Relaxed point defects in Mg3Hg2Se5 (I-4m2)

Each is one defect in a periodic cell, named by the atoms that it adds and removes. Nearby atoms may have rearranged, and its site needn't be the most stable one. Unless it was free, the lattice is the bulk crystal's, which may come from another functional.

Li in place of one Mg atom (Hg10LiMg14Se25, charge +1), relaxed in r2SCAN+rVV10:
50
Lattice="8.5297 4.2649 0 4.2649 -8.5297 0 2.1324 2.1324 -14.9516" pbc="T T T"
Mg 10.631 -2.077 -14.925
Mg 10.812 2.127 -14.886
Mg 14.541 -2.049 -14.749
Se 6.41 -4.189 -13.5
Se 10.696 -4.234 -13.519
Se 6.379 0.084 -13.515
Se 10.706 4.325 -13.534
Se 10.738 0.017 -13.44
Mg 8.567 -4.22 -12.085
Mg 8.543 0.026 -12.098
Mg 4.288 0.075 -12.058
Mg 8.548 4.272 -12.069
Mg 12.836 0.047 -11.984
Se 8.484 -2.099 -10.663
Se 12.82 -2.133 -10.65
Se 8.54 2.146 -10.664
Se 4.257 2.192 -10.662
Se 4.248 -2.053 -10.644
Hg 6.428 -6.48 -9.069
Hg 10.645 -2.182 -9.131
Hg 6.393 2.084 -9.123
Hg 10.652 2.153 -9.051
Hg 6.359 -2.078 -9.043
Se 6.288 -4.295 -7.544
Se 10.7 -4.309 -7.507
Se 10.572 -0.029 -7.545
Se 2.098 -0.012 -7.43
Se 6.371 0.043 -7.43
Hg 8.478 -3.806 -6.287
Hg 4.13 -4.505 -5.973
Hg 4.244 -0.218 -5.899
Hg 8.532 0.026 -5.857
Hg 8.512 4.248 -5.82
Se 4.345 -2.356 -4.393
Se 4.191 -6.456 -4.281
Se 8.477 -2.162 -4.295
Se 8.454 2.12 -4.234
Se 3.932 1.506 -3.71
Mg 2.213 -2.169 -3.056
Li 6.087 -6.01 -2.855
Mg 10.623 -2.077 -2.91
Mg 6.362 -2.163 -2.833
Mg 6.354 2.019 -2.739
Se 2.758 0.225 -2.002
Se 10.589 -4.248 -1.505
Se 10.71 0.07 -1.472
Se 6.601 -0.073 -1.361
Se 6.397 -4.178 -1.34
Mg 4.281 -4.173 -0.002
Mg 4.473 0.053 -0.002

Li in place of one Mg atom (Hg20LiMg29Se50, charge -1), relaxed in r2SCAN+rVV10:
100
Lattice="12.7946 -4.2649 0 -4.2649 -12.7946 0 2.1324 2.1324 -14.9516" pbc="T T T"
Mg 6.397 -10.665 -14.949
Mg 6.389 -6.401 -14.945
Mg 10.669 -6.404 -14.942
Mg 2.132 -2.133 -14.943
Mg 6.389 -2.128 -14.943
Mg 10.669 -2.132 -14.946
Se 6.396 -12.796 -13.499
Se 10.66 -12.798 -13.509
Se 2.132 -8.531 -13.51
Se 6.397 -8.533 -13.5
Se 10.657 -8.533 -13.501
Se 2.137 -4.267 -13.503
Se 6.397 -4.266 -13.504
Se 10.661 -4.266 -13.502
Se 2.127 0 -13.503
Se 6.4 0.002 -13.503
Mg 4.261 -12.793 -12.065
Mg 8.539 -12.798 -12.069
Mg -0.001 -8.533 -12.08
Mg 4.254 -8.53 -12.073
Mg 8.531 -8.534 -12.064
Mg 0.001 -4.268 -12.074
Mg 4.262 -4.262 -12.066
Mg 8.529 -4.264 -12.065
Mg 12.798 -4.264 -12.064
Mg 4.263 0.005 -12.073
Se -0.002 -6.401 -10.655
Se 4.264 -6.398 -10.652
Se 8.529 -6.398 -10.65
Se 12.796 -6.401 -10.653
Se 4.265 -2.129 -10.652
Se 8.533 -14.928 -10.643
Se -0.004 -10.661 -10.649
Se 4.261 -10.66 -10.649
Se 8.53 -10.666 -10.648
Se 8.533 -2.133 -10.649
Hg -2.129 -10.666 -9.024
Hg 2.127 -10.668 -9.04
Hg 6.395 -10.674 -9.045
Hg 10.665 -10.684 -9.041
Hg 2.127 -6.408 -9.048
Hg 6.394 -6.401 -9.048
Hg 10.666 -6.398 -9.046
Hg 2.133 -2.122 -9.042
Hg 6.396 -2.127 -9.046
Hg 10.665 -2.134 -9.036
Se 2.12 -12.801 -7.458
Se 6.409 -12.793 -7.456
Se 2.114 -8.531 -7.461
Se 6.394 -8.532 -7.462
Se 10.663 -8.535 -7.469
Se 2.131 -4.27 -7.471
Se 6.398 -4.268 -7.463
Se 10.678 -4.273 -7.461
Se 2.134 -0.01 -7.451
Se -2.133 -8.529 -7.448
Hg 4.263 -12.799 -5.883
Hg 4.249 -8.544 -5.881
Hg 8.532 -8.545 -5.872
Hg -0.001 -4.271 -5.866
Hg 4.259 -4.26 -5.873
Hg 8.542 -4.259 -5.88
Hg 8.533 -12.877 -5.819
Hg -0.005 -12.724 -5.82
Hg -0.007 -8.617 -5.816
Hg 12.802 -4.192 -5.819
Se 4.273 -10.669 -4.277
Se 8.536 -10.669 -4.286
Se -0.004 -6.407 -4.291
Se 4.264 -6.406 -4.283
Se 8.531 -6.397 -4.284
Se 0.006 -2.132 -4.292
Se 4.261 -2.134 -4.287
Se 8.523 -2.133 -4.277
Se 8.572 -14.931 -4.208
Se -0.04 -10.672 -4.206
Mg 6.414 -14.925 -2.881
Mg 2.118 -10.666 -2.88
Mg 6.41 -10.668 -2.865
Mg 2.122 -6.406 -2.87
Mg 6.398 -6.398 -2.867
Mg 10.674 -6.389 -2.87
Mg 6.387 -2.128 -2.865
Li -2.134 -10.653 -2.801
Mg 10.666 -10.687 -2.841
Mg 2.131 -2.106 -2.843
Se -2.134 -12.793 -1.447
Se 2.129 -12.796 -1.424
Se 6.4 -12.795 -1.424
Se -2.134 -8.528 -1.442
Se 2.128 -8.533 -1.427
Se 6.397 -8.53 -1.425
Se 10.662 -8.52 -1.432
Se 2.13 -4.274 -1.434
Se 6.396 -4.267 -1.425
Se 10.665 -4.262 -1.428
Mg -4.222 -12.795 -0.022
Mg -0.045 -12.793 -0.022
Mg 8.571 -12.798 -0.018
Mg -0.043 -8.531 -0.02
